Relaxed structures from a DFT study of an adlayer of Cp on W(110)

They can include metastable forms and reference structures, such as a clean host or a free molecule. Learned potentials proposed many of the starting structures, and made any amorphous part.

A slab (C15H15W100), relaxed in rev-vdW-DF2 with the first 50 atoms held:
130
Lattice="13.7347 0 0 -4.5782 12.9492 0 0 0 25" pbc="T T F"
W 0 0 6
W 2.747 0 6
W 5.494 0 6
W 8.241 0 6
W 10.988 0 6
W -0.916 2.59 6
W 1.831 2.59 6
W 4.578 2.59 6
W 7.325 2.59 6
W 10.072 2.59 6
W -1.831 5.18 6
W 0.916 5.18 6
W 3.663 5.18 6
W 6.41 5.18 6
W 9.156 5.18 6
W -2.747 7.769 6
W 0 7.769 6
W 2.747 7.769 6
W 5.494 7.769 6
W 8.241 7.769 6
W -3.663 10.359 6
W -0.916 10.359 6
W 1.831 10.359 6
W 4.578 10.359 6
W 7.325 10.359 6
W 0.916 1.295 8.243
W 3.663 1.295 8.243
W 6.41 1.295 8.243
W 9.157 1.295 8.243
W 11.903 1.295 8.243
W 0 3.885 8.243
W 2.747 3.885 8.243
W 5.494 3.885 8.243
W 8.241 3.885 8.243
W 10.988 3.885 8.243
W -0.916 6.475 8.243
W 1.831 6.475 8.243
W 4.578 6.475 8.243
W 7.325 6.475 8.243
W 10.072 6.475 8.243
W -1.831 9.064 8.243
W 0.916 9.064 8.243
W 3.663 9.064 8.243
W 6.409 9.064 8.243
W 9.157 9.064 8.243
W -2.747 11.654 8.243
W 0 11.654 8.243
W 2.747 11.654 8.243
W 5.494 11.654 8.243
W 8.241 11.654 8.243
W 10.987 7.759 10.438
W 5.501 0.005 10.465
W 8.249 -0.001 10.491
W 10.995 0 10.486
W 1.819 2.583 10.466
W 4.555 2.603 10.501
W 7.297 2.589 10.469
W 10.061 2.588 10.493
W 12.801 2.598 10.493
W 0.937 5.167 10.491
W 3.667 5.203 10.484
W 6.407 5.181 10.493
W 9.144 5.158 10.481
W 11.89 5.188 10.498
W 0.017 7.755 10.493
W 2.746 7.779 10.496
W 5.518 7.774 10.464
W 8.257 7.764 10.504
W -0.918 10.341 10.483
W -3.663 10.359 10.489
W 1.817 10.369 10.506
W 4.577 10.355 10.482
W 7.32 10.368 10.475
W -4.567 12.945 10.496
W -1.817 12.931 10.511
W 0.907 1.273 12.625
W 3.655 1.287 12.601
W 6.41 1.307 12.607
W 9.176 1.274 12.639
W -0.046 3.865 12.614
W -0.854 6.446 12.596
W -1.822 9.071 12.635
W 3.661 9.104 12.624
W 6.417 9.082 12.625
W 9.132 9.13 12.606
W 2.796 11.673 12.63
W 11.879 1.297 12.661
W 5.445 3.9 12.719
W 8.224 3.885 12.685
W 4.598 6.482 12.673
W 7.37 6.473 12.716
W 10.107 6.525 12.733
W 5.518 11.661 12.664
W 8.243 11.665 12.667
W 2.707 3.847 12.765
W 10.939 3.884 12.757
W 1.875 6.482 12.754
W 0.894 9.06 12.755
W -2.732 11.619 12.76
W 0.045 11.69 12.785
C 9.396 4.159 14.684
C 8.151 5.026 14.687
C 4.685 5.375 14.693
C 3.44 6.236 14.684
C -0.742 9.275 14.674
C -1.981 10.148 14.68
C 4.213 3.962 14.771
C 10.551 5.102 14.758
C 2.287 5.292 14.775
C 8.628 6.439 14.75
C 0.424 10.203 14.781
C -1.495 11.556 14.78
C 10.07 6.463 14.947
C 2.773 3.937 14.979
C -0.051 11.566 14.986
H 4.826 3.168 15.209
H 11.507 4.809 15.203
H 1.329 5.584 15.214
H 8.021 7.239 15.188
H 1.369 9.898 15.242
H -2.102 12.342 15.24
H 9.392 3.281 15.335
H 3.447 7.126 15.32
H -0.757 8.38 15.304
H -2.815 9.836 15.317
H 7.347 4.719 15.362
H 5.495 5.692 15.358
H 2.242 3.169 15.537
H 10.597 7.227 15.517
H 0.478 12.312 15.574

A slab (C15H15W100), relaxed in rev-vdW-DF2 with the first 50 atoms held:
130
Lattice="13.7347 0 0 -4.5782 12.9492 0 0 0 25" pbc="T T F"
W 0 0 6
W 2.747 0 6
W 5.494 0 6
W 8.241 0 6
W 10.988 0 6
W -0.916 2.59 6
W 1.831 2.59 6
W 4.578 2.59 6
W 7.325 2.59 6
W 10.072 2.59 6
W -1.831 5.18 6
W 0.916 5.18 6
W 3.663 5.18 6
W 6.41 5.18 6
W 9.156 5.18 6
W -2.747 7.769 6
W 0 7.769 6
W 2.747 7.769 6
W 5.494 7.769 6
W 8.241 7.769 6
W -3.663 10.359 6
W -0.916 10.359 6
W 1.831 10.359 6
W 4.578 10.359 6
W 7.325 10.359 6
W 0.916 1.295 8.243
W 3.663 1.295 8.243
W 6.41 1.295 8.243
W 9.157 1.295 8.243
W 11.903 1.295 8.243
W 0 3.885 8.243
W 2.747 3.885 8.243
W 5.494 3.885 8.243
W 8.241 3.885 8.243
W 10.988 3.885 8.243
W -0.916 6.475 8.243
W 1.831 6.475 8.243
W 4.578 6.475 8.243
W 7.325 6.475 8.243
W 10.072 6.475 8.243
W -1.831 9.064 8.243
W 0.916 9.064 8.243
W 3.663 9.064 8.243
W 6.409 9.064 8.243
W 9.157 9.064 8.243
W -2.747 11.654 8.243
W 0 11.654 8.243
W 2.747 11.654 8.243
W 5.494 11.654 8.243
W 8.241 11.654 8.243
W 0.004 0.006 10.493
W 8.248 0.009 10.476
W 10.997 0 10.484
W 1.825 2.581 10.472
W 4.556 2.599 10.49
W 7.294 2.594 10.466
W 10.058 2.591 10.491
W 12.797 2.599 10.494
W 0.932 5.162 10.49
W 3.674 5.196 10.481
W 6.404 5.186 10.492
W 9.144 5.165 10.486
W 11.882 5.19 10.496
W 0.015 7.741 10.466
W -2.741 7.779 10.476
W 2.756 7.767 10.493
W 5.504 7.784 10.477
W 8.254 7.761 10.501
W -0.91 10.346 10.491
W 1.822 10.343 10.486
W -3.665 10.368 10.484
W 4.565 10.369 10.501
W 7.327 10.362 10.472
W -1.815 12.932 10.494
W 0.933 12.933 10.496
W 3.665 1.233 12.612
W 0.903 1.277 12.638
W 6.394 1.338 12.6
W 9.172 1.288 12.618
W -0.059 3.866 12.612
W -0.869 6.474 12.6
W -1.843 9.076 12.618
W 6.433 9.097 12.623
W 9.159 9.132 12.621
W 5.557 11.679 12.621
W 11.896 1.305 12.66
W 5.439 3.903 12.719
W 8.22 3.889 12.677
W 1.867 6.429 12.718
W 4.585 6.484 12.677
W 7.369 6.482 12.714
W 0.927 9.045 12.677
W 3.655 9.108 12.714
W -2.734 11.65 12.66
W 8.254 11.674 12.674
W 2.708 3.83 12.754
W 10.94 3.891 12.762
W 10.101 6.528 12.765
W 0.021 11.611 12.762
W 2.788 11.699 12.765
C 9.39 4.136 14.687
C 8.141 4.99 14.696
C 4.689 5.317 14.68
C 3.454 6.192 14.68
C 1.992 9.337 14.696
C 0.77 10.229 14.688
C 4.197 3.908 14.757
C 10.539 5.086 14.771
C 2.288 5.26 14.757
C 8.605 6.407 14.765
C 3.172 10.248 14.765
C 1.281 11.629 14.772
C 2.758 3.901 14.97
C 10.044 6.441 14.974
C 2.723 11.616 14.975
H 4.798 3.104 15.19
H 11.495 4.796 15.216
H 1.329 5.562 15.189
H 7.989 7.201 15.199
H 4.127 9.934 15.199
H 0.688 12.433 15.217
H 9.392 3.246 15.322
H 5.499 5.623 15.35
H -0.069 9.933 15.323
H 7.339 4.672 15.369
H 3.474 7.057 15.351
H 1.962 8.474 15.369
H 2.217 3.137 15.523
H 10.566 7.209 15.539
H 3.273 12.366 15.539

A slab (C15H15W100), relaxed in rev-vdW-DF2 with the first 50 atoms held:
130
Lattice="13.7347 0 0 -4.5782 12.9492 0 0 0 25" pbc="T T F"
W 0 0 6
W 2.747 0 6
W 5.494 0 6
W 8.241 0 6
W 10.988 0 6
W -0.916 2.59 6
W 1.831 2.59 6
W 4.578 2.59 6
W 7.325 2.59 6
W 10.072 2.59 6
W -1.831 5.18 6
W 0.916 5.18 6
W 3.663 5.18 6
W 6.41 5.18 6
W 9.156 5.18 6
W -2.747 7.769 6
W 0 7.769 6
W 2.747 7.769 6
W 5.494 7.769 6
W 8.241 7.769 6
W -3.663 10.359 6
W -0.916 10.359 6
W 1.831 10.359 6
W 4.578 10.359 6
W 7.325 10.359 6
W 0.916 1.295 8.243
W 3.663 1.295 8.243
W 6.41 1.295 8.243
W 9.157 1.295 8.243
W 11.903 1.295 8.243
W 0 3.885 8.243
W 2.747 3.885 8.243
W 5.494 3.885 8.243
W 8.241 3.885 8.243
W 10.988 3.885 8.243
W -0.916 6.475 8.243
W 1.831 6.475 8.243
W 4.578 6.475 8.243
W 7.325 6.475 8.243
W 10.072 6.475 8.243
W -1.831 9.064 8.243
W 0.916 9.064 8.243
W 3.663 9.064 8.243
W 6.409 9.064 8.243
W 9.157 9.064 8.243
W -2.747 11.654 8.243
W 0 11.654 8.243
W 2.747 11.654 8.243
W 5.494 11.654 8.243
W 8.241 11.654 8.243
W 3.657 12.943 10.438
W 13.729 0.009 10.498
W 1.833 2.577 10.47
W 4.562 2.6 10.484
W 7.311 2.597 10.489
W 10.061 2.578 10.482
W 12.804 2.599 10.511
W -1.827 5.186 10.466
W 0.936 5.159 10.491
W 3.683 5.176 10.476
W 6.413 5.183 10.499
W 9.172 5.17 10.503
W -0.007 7.756 10.451
W 2.758 7.757 10.497
W 5.487 7.782 10.484
W 8.234 7.766 10.483
W 10.98 7.779 10.489
W 1.822 10.338 10.483
W -3.664 10.368 10.487
W -0.914 10.352 10.494
W 4.571 10.369 10.502
W 7.337 10.355 10.477
W -1.814 12.94 10.497
W 0.93 12.937 10.5
W 6.413 12.946 10.489
W 0.915 1.297 12.632
W 3.673 1.264 12.616
W 6.379 1.338 12.6
W 9.171 1.301 12.636
W 0.023 3.881 12.618
W -0.908 6.484 12.606
W 1.791 6.46 12.619
W 7.364 6.487 12.621
W 10.074 6.526 12.629
W -1.858 9.078 12.641
W 6.429 9.077 12.629
W 5.567 11.648 12.606
W 5.507 3.899 12.74
W 8.267 3.852 12.748
W 0.921 9.056 12.679
W 3.637 9.084 12.736
W 9.159 9.089 12.663
W -2.734 11.64 12.662
W 2.79 11.705 12.729
W 8.254 11.663 12.667
W 11.873 1.295 12.759
W 2.747 3.872 12.783
W 11.02 3.936 12.784
W 4.586 6.509 12.773
W 0.021 11.615 12.757
C 2.826 5.652 14.621
C 10.233 1.518 14.678
C 9.001 2.402 14.672
C 2.104 9.338 14.678
C 0.842 10.188 14.688
C 11.403 2.44 14.777
C 9.495 3.808 14.78
C 4.285 3.853 14.818
C 5.091 5.102 14.802
C 3.247 10.293 14.757
C 1.306 11.605 14.758
C 2.858 4.198 14.91
H 1.914 6.21 14.927
C 4.167 6.257 14.872
C 2.748 11.647 14.947
C 10.939 3.807 14.984
H 12.346 2.126 15.237
H 8.9 4.6 15.244
H 4.208 10.014 15.2
H 0.688 12.393 15.201
H 10.214 0.629 15.316
H 8.161 2.093 15.303
H 4.658 2.94 15.284
H 6.061 5.151 15.298
H 2.113 8.467 15.339
H 0.034 9.87 15.353
H 3.271 12.416 15.512
H 2.181 3.704 15.608
H 11.471 4.552 15.572
H 4.315 7.036 15.624

A slab (C15H15W100), relaxed in rev-vdW-DF2 with the first 50 atoms held:
130
Lattice="13.7347 0 0 -4.5782 12.9492 0 0 0 25" pbc="T T F"
W 0 0 6
W 2.747 0 6
W 5.494 0 6
W 8.241 0 6
W 10.988 0 6
W -0.916 2.59 6
W 1.831 2.59 6
W 4.578 2.59 6
W 7.325 2.59 6
W 10.072 2.59 6
W -1.831 5.18 6
W 0.916 5.18 6
W 3.663 5.18 6
W 6.41 5.18 6
W 9.156 5.18 6
W -2.747 7.769 6
W 0 7.769 6
W 2.747 7.769 6
W 5.494 7.769 6
W 8.241 7.769 6
W -3.663 10.359 6
W -0.916 10.359 6
W 1.831 10.359 6
W 4.578 10.359 6
W 7.325 10.359 6
W 0.916 1.295 8.243
W 3.663 1.295 8.243
W 6.41 1.295 8.243
W 9.157 1.295 8.243
W 11.903 1.295 8.243
W 0 3.885 8.243
W 2.747 3.885 8.243
W 5.494 3.885 8.243
W 8.241 3.885 8.243
W 10.988 3.885 8.243
W -0.916 6.475 8.243
W 1.831 6.475 8.243
W 4.578 6.475 8.243
W 7.325 6.475 8.243
W 10.072 6.475 8.243
W -1.831 9.064 8.243
W 0.916 9.064 8.243
W 3.663 9.064 8.243
W 6.409 9.064 8.243
W 9.157 9.064 8.243
W -2.747 11.654 8.243
W 0 11.654 8.243
W 2.747 11.654 8.243
W 5.494 11.654 8.243
W 8.241 11.654 8.243
W -0.01 7.761 10.445
W 7.316 10.34 10.45
W 8.243 0.013 10.465
W -0.898 2.578 10.512
W 1.84 2.587 10.465
W 4.568 2.597 10.488
W 7.319 2.604 10.489
W 10.089 2.58 10.497
W 0.929 5.163 10.492
W 3.677 5.181 10.471
W 6.401 5.194 10.497
W 9.162 5.173 10.484
W 11.899 5.178 10.475
W -2.745 7.771 10.482
W 2.754 7.764 10.495
W 5.482 7.787 10.486
W 8.243 7.761 10.493
W 1.818 10.347 10.486
W -0.926 10.362 10.498
W 4.561 10.376 10.501
W 10.069 10.355 10.484
W -1.827 12.947 10.518
W 0.934 12.935 10.49
W 6.417 12.943 10.489
W 9.156 12.931 10.484
W 3.74 1.29 12.597
W 9.194 1.303 12.638
W 6.435 1.352 12.616
W -0.028 3.922 12.621
W 8.257 3.898 12.65
W -0.929 6.481 12.622
W 1.783 6.477 12.613
W 7.356 6.474 12.634
W 9.173 9.034 12.638
W -1.87 9.064 12.639
W 6.42 9.082 12.609
W 5.52 11.679 12.606
W 5.502 3.904 12.743
W 10.997 3.886 12.661
W 10.077 6.458 12.664
W 0.915 9.058 12.67
W 3.624 9.091 12.739
W 0.024 11.633 12.74
W 8.249 11.639 12.665
W 0.954 1.325 12.751
W 11.925 1.261 12.758
W 2.751 3.896 12.754
W 4.584 6.516 12.782
W -2.773 11.637 12.751
W 2.777 11.713 12.755
C 2.873 5.731 14.603
C 2.092 9.322 14.684
C 0.827 10.163 14.684
C 9.341 11.891 14.68
C 8.114 12.786 14.683
C 13.197 1.236 14.778
C 4.26 3.874 14.806
C 5.108 5.097 14.811
C 3.229 10.279 14.779
C 1.284 11.583 14.758
C -3.22 12.807 14.767
C 2.843 4.271 14.873
H 1.975 6.314 14.906
C 4.226 6.282 14.888
C 0.905 1.225 14.96
C 2.722 11.628 14.971
H 12.605 2.036 15.233
H 4.189 9.999 15.223
H 0.663 12.375 15.191
H -2.275 12.493 15.222
H 4.6 2.955 15.285
H 6.082 5.105 15.3
H 2.098 8.443 15.335
H 0.015 9.838 15.341
H 9.317 11.005 15.321
H 7.28 12.486 15.323
H 1.452 1.972 15.53
H 3.243 12.41 15.518
H 2.158 3.843 15.608
H 4.399 7.064 15.631

A slab (C20H20W100), relaxed in rev-vdW-DF2 with the first 50 atoms held:
140
Lattice="13.7347 0 0 -4.5782 12.9492 0 0 0 25" pbc="T T F"
W 0 0 6
W 2.747 0 6
W 5.494 0 6
W 8.241 0 6
W 10.988 0 6
W -0.916 2.59 6
W 1.831 2.59 6
W 4.578 2.59 6
W 7.325 2.59 6
W 10.072 2.59 6
W -1.831 5.18 6
W 0.916 5.18 6
W 3.663 5.18 6
W 6.41 5.18 6
W 9.156 5.18 6
W -2.747 7.769 6
W 0 7.769 6
W 2.747 7.769 6
W 5.494 7.769 6
W 8.241 7.769 6
W -3.663 10.359 6
W -0.916 10.359 6
W 1.831 10.359 6
W 4.578 10.359 6
W 7.325 10.359 6
W 0.916 1.295 8.243
W 3.663 1.295 8.243
W 6.41 1.295 8.243
W 9.157 1.295 8.243
W 11.903 1.295 8.243
W 0 3.885 8.243
W 2.747 3.885 8.243
W 5.494 3.885 8.243
W 8.241 3.885 8.243
W 10.988 3.885 8.243
W -0.916 6.475 8.243
W 1.831 6.475 8.243
W 4.578 6.475 8.243
W 7.325 6.475 8.243
W 10.072 6.475 8.243
W -1.831 9.064 8.243
W 0.916 9.064 8.243
W 3.663 9.064 8.243
W 6.409 9.064 8.243
W 9.157 9.064 8.243
W -2.747 11.654 8.243
W 0 11.654 8.243
W 2.747 11.654 8.243
W 5.494 11.654 8.243
W 8.241 11.654 8.243
W 10.983 7.763 10.437
W 0.008 0.002 10.496
W 5.498 0.006 10.457
W 11.005 0.016 10.486
W 1.824 2.579 10.469
W 4.56 2.603 10.501
W 7.316 2.577 10.48
W 10.065 2.592 10.497
W 12.808 2.614 10.465
W 0.94 5.168 10.49
W 3.672 5.201 10.486
W 6.413 5.174 10.497
W 9.141 5.158 10.479
W 11.891 5.196 10.493
W 0.016 7.76 10.493
W 2.746 7.778 10.497
W 5.52 7.767 10.465
W 8.26 7.763 10.493
W -0.928 10.343 10.485
W 4.57 10.349 10.469
W 1.808 10.369 10.506
W 7.306 10.379 10.49
W 10.057 10.371 10.493
W -1.815 12.931 10.506
W 3.681 12.937 10.502
W 0.935 1.286 12.605
W 3.662 1.286 12.597
W 6.407 1.291 12.602
W -0.04 3.878 12.598
W -0.849 6.46 12.593
W 6.415 9.025 12.598
W -1.827 9.071 12.637
W 3.646 9.081 12.606
W 9.119 9.123 12.593
W 2.738 11.651 12.597
W 9.182 1.254 12.725
W 11.893 1.315 12.679
W 5.447 3.896 12.725
W 8.234 3.876 12.695
W 10.952 3.926 12.721
W 4.598 6.472 12.679
W 7.374 6.455 12.721
W 10.108 6.527 12.726
W 2.709 3.846 12.769
W 1.874 6.477 12.764
W 0.883 9.055 12.763
W -2.745 11.621 12.763
W 5.469 11.606 12.769
W 0.026 11.692 12.788
W 8.229 11.696 12.763
C 12.046 0.141 14.685
C 10.815 1.026 14.696
C 9.385 4.196 14.68
C 8.146 5.074 14.679
C 10.55 5.13 14.747
C 4.686 5.357 14.695
C 3.442 6.224 14.685
C 8.643 6.482 14.746
C -0.757 9.272 14.676
C -1.996 10.149 14.676
C 9.644 0.104 14.772
C 4.207 3.946 14.772
C 2.285 5.284 14.773
C 0.409 10.201 14.78
C -1.508 11.557 14.779
C 6.967 11.686 14.772
C 10.081 6.49 14.948
C 2.767 3.926 14.979
C -0.064 11.565 14.988
C 5.526 11.688 14.979
H 8.688 0.413 15.208
H 4.817 3.148 15.208
H 11.511 4.83 15.175
H 1.329 5.581 15.213
H 8.042 7.291 15.174
H 1.353 9.892 15.241
H 7.566 10.884 15.213
H -2.113 12.345 15.24
H 12.879 0.444 15.327
H 3.453 7.109 15.328
H -0.775 8.383 15.315
H -2.829 9.836 15.314
H 10.842 1.888 15.369
H 9.367 3.343 15.366
H 7.345 4.777 15.364
H 5.491 5.669 15.367
H 2.235 3.163 15.543
H 10.623 7.254 15.503
H 4.984 10.933 15.543
H 0.462 12.31 15.582

A slab (C20H20W100), relaxed in rev-vdW-DF2 with the first 50 atoms held:
140
Lattice="13.7347 0 0 -4.5782 12.9492 0 0 0 25" pbc="T T F"
W 0 0 6
W 2.747 0 6
W 5.494 0 6
W 8.241 0 6
W 10.988 0 6
W -0.916 2.59 6
W 1.831 2.59 6
W 4.578 2.59 6
W 7.325 2.59 6
W 10.072 2.59 6
W -1.831 5.18 6
W 0.916 5.18 6
W 3.663 5.18 6
W 6.41 5.18 6
W 9.156 5.18 6
W -2.747 7.769 6
W 0 7.769 6
W 2.747 7.769 6
W 5.494 7.769 6
W 8.241 7.769 6
W -3.663 10.359 6
W -0.916 10.359 6
W 1.831 10.359 6
W 4.578 10.359 6
W 7.325 10.359 6
W 0.916 1.295 8.243
W 3.663 1.295 8.243
W 6.41 1.295 8.243
W 9.157 1.295 8.243
W 11.903 1.295 8.243
W 0 3.885 8.243
W 2.747 3.885 8.243
W 5.494 3.885 8.243
W 8.241 3.885 8.243
W 10.988 3.885 8.243
W -0.916 6.475 8.243
W 1.831 6.475 8.243
W 4.578 6.475 8.243
W 7.325 6.475 8.243
W 10.072 6.475 8.243
W -1.831 9.064 8.243
W 0.916 9.064 8.243
W 3.663 9.064 8.243
W 6.409 9.064 8.243
W 9.157 9.064 8.243
W -2.747 11.654 8.243
W 0 11.654 8.243
W 2.747 11.654 8.243
W 5.494 11.654 8.243
W 8.241 11.654 8.243
W 10.981 7.765 10.438
W 0.016 0.001 10.488
W 5.502 0.006 10.464
W 1.816 2.586 10.468
W 4.552 2.604 10.505
W 7.296 2.586 10.465
W 10.057 2.589 10.483
W 12.795 2.6 10.498
W 0.932 5.17 10.495
W 3.664 5.204 10.484
W 6.402 5.176 10.488
W 9.142 5.16 10.478
W 11.887 5.193 10.501
W 0.01 7.759 10.497
W 2.744 7.784 10.499
W 5.517 7.77 10.458
W 8.237 7.767 10.503
W -0.921 10.343 10.483
W 4.591 10.343 10.492
W -3.667 10.376 10.486
W 1.813 10.371 10.495
W 7.321 10.375 10.467
W -1.812 12.939 10.501
W 3.681 12.941 10.489
W 6.428 12.944 10.489
W 0.912 1.289 12.614
W 3.657 1.297 12.598
W 6.402 1.316 12.608
W 9.17 1.28 12.628
W 11.872 1.329 12.634
W -0.048 3.881 12.616
W -0.863 6.452 12.602
W -1.824 9.085 12.645
W 3.623 9.101 12.6
W 9.163 9.08 12.578
W 2.785 11.672 12.617
W 5.44 3.891 12.719
W 8.217 3.878 12.673
W 7.365 6.448 12.711
W 4.589 6.476 12.654
W 10.096 6.515 12.738
W -2.706 11.628 12.744
W 5.509 11.661 12.738
W 2.705 3.851 12.784
W 10.932 3.88 12.764
W 1.871 6.482 12.762
W 0.889 9.066 12.76
W 6.408 9.05 12.766
W 0.045 11.698 12.775
W 8.274 11.682 12.784
C 8.08 9.778 14.612
C 9.384 4.122 14.681
C 8.129 4.974 14.685
C 4.698 5.409 14.695
C 3.451 6.265 14.684
C 8.591 6.391 14.748
C -0.772 9.323 14.68
C -1.992 10.232 14.678
C 4.228 3.994 14.773
C 10.53 5.073 14.77
C 2.298 5.32 14.784
C 0.413 10.23 14.774
C 5.874 10.502 14.785
C -1.47 11.626 14.782
C 6.763 11.698 14.792
H 8.933 9.144 14.927
C 6.7 9.282 14.882
C 8.165 11.24 14.888
C 2.788 3.965 14.99
C 10.034 6.43 14.952
C -0.028 11.6 14.985
H 4.843 3.201 15.213
H 11.485 4.787 15.221
H 1.345 5.614 15.231
H 7.974 7.165 15.21
H 1.358 9.903 15.22
H -2.058 12.431 15.233
H 9.385 3.234 15.318
H 3.456 7.162 15.31
H -0.808 8.446 15.335
H -2.821 9.942 15.332
H 4.894 10.529 15.265
H 6.459 12.624 15.281
H 7.329 4.657 15.361
H 5.508 5.728 15.358
H 10.553 7.192 15.532
H 2.265 3.207 15.569
H 6.479 8.527 15.643
H 8.841 11.653 15.64
H 0.526 12.343 15.554

A slab (C20H20W100), relaxed in rev-vdW-DF2 with the first 50 atoms held:
140
Lattice="13.7347 0 0 -4.5782 12.9492 0 0 0 25" pbc="T T F"
W 0 0 6
W 2.747 0 6
W 5.494 0 6
W 8.241 0 6
W 10.988 0 6
W -0.916 2.59 6
W 1.831 2.59 6
W 4.578 2.59 6
W 7.325 2.59 6
W 10.072 2.59 6
W -1.831 5.18 6
W 0.916 5.18 6
W 3.663 5.18 6
W 6.41 5.18 6
W 9.156 5.18 6
W -2.747 7.769 6
W 0 7.769 6
W 2.747 7.769 6
W 5.494 7.769 6
W 8.241 7.769 6
W -3.663 10.359 6
W -0.916 10.359 6
W 1.831 10.359 6
W 4.578 10.359 6
W 7.325 10.359 6
W 0.916 1.295 8.243
W 3.663 1.295 8.243
W 6.41 1.295 8.243
W 9.157 1.295 8.243
W 11.903 1.295 8.243
W 0 3.885 8.243
W 2.747 3.885 8.243
W 5.494 3.885 8.243
W 8.241 3.885 8.243
W 10.988 3.885 8.243
W -0.916 6.475 8.243
W 1.831 6.475 8.243
W 4.578 6.475 8.243
W 7.325 6.475 8.243
W 10.072 6.475 8.243
W -1.831 9.064 8.243
W 0.916 9.064 8.243
W 3.663 9.064 8.243
W 6.409 9.064 8.243
W 9.157 9.064 8.243
W -2.747 11.654 8.243
W 0 11.654 8.243
W 2.747 11.654 8.243
W 5.494 11.654 8.243
W 8.241 11.654 8.243
W 7.314 2.575 10.448
W 10.978 7.768 10.438
W 0.017 0.004 10.488
W 5.5 0.005 10.466
W 1.815 2.59 10.472
W 4.551 2.601 10.494
W 10.062 2.59 10.484
W 12.799 2.603 10.501
W 0.926 5.171 10.486
W 3.647 5.196 10.473
W 6.39 5.181 10.491
W 9.138 5.165 10.48
W 11.883 5.194 10.501
W 0.005 7.762 10.492
W 2.749 7.777 10.504
W 5.509 7.762 10.483
W 8.233 7.769 10.503
W -0.925 10.346 10.483
W 4.593 10.339 10.494
W -3.668 10.379 10.485
W 1.815 10.372 10.493
W 7.319 10.375 10.467
W -1.812 12.946 10.502
W 3.684 12.939 10.488
W 6.429 12.946 10.49
W 0.924 1.308 12.621
W 3.655 1.325 12.615
W 6.411 1.31 12.608
W 9.172 1.28 12.631
W 11.878 1.336 12.636
W 5.491 3.841 12.616
W -0.036 3.897 12.617
W -0.874 6.464 12.604
W -1.833 9.093 12.646
W 3.625 9.102 12.599
W 9.158 9.081 12.578
W 2.786 11.67 12.617
W 8.226 3.878 12.668
W 7.349 6.428 12.735
W 1.834 6.491 12.744
W 10.094 6.522 12.732
W -2.711 11.635 12.745
W 5.513 11.669 12.738
W 2.73 3.883 12.792
W 10.936 3.887 12.762
W 4.596 6.482 12.757
W 0.87 9.083 12.753
W 6.414 9.065 12.77
W 0.041 11.71 12.773
W 8.277 11.688 12.774
C 4.402 4.577 14.622
C 8.072 9.763 14.621
C 9.334 4.146 14.681
C 8.093 5.026 14.675
C -0.77 9.333 14.678
C -1.99 10.242 14.675
C 10.497 5.077 14.767
C 2.219 5.354 14.814
C 8.582 6.43 14.757
C 3.134 6.528 14.797
C 0.415 10.239 14.772
C 5.881 10.522 14.79
C -1.468 11.637 14.778
C 6.786 11.706 14.789
H 5.234 3.903 14.925
C 3.021 4.121 14.913
C 4.528 6.043 14.867
H 8.917 9.119 14.936
C 6.687 9.291 14.891
C 8.181 11.226 14.879
C 10.027 6.44 14.951
C -0.026 11.611 14.983
H 11.448 4.773 15.216
H 7.978 7.206 15.233
H 1.359 9.916 15.225
H -2.054 12.442 15.231
H 9.316 3.269 15.333
H 7.277 4.724 15.337
H 1.24 5.404 15.292
H 2.856 7.463 15.287
H -0.807 8.456 15.333
H -2.817 9.953 15.332
H 4.899 10.565 15.265
H 6.497 12.637 15.278
H 10.564 7.196 15.524
H 2.789 3.332 15.629
H 5.222 6.446 15.611
H 6.445 8.527 15.636
H 8.865 11.634 15.626
H 0.527 12.354 15.553
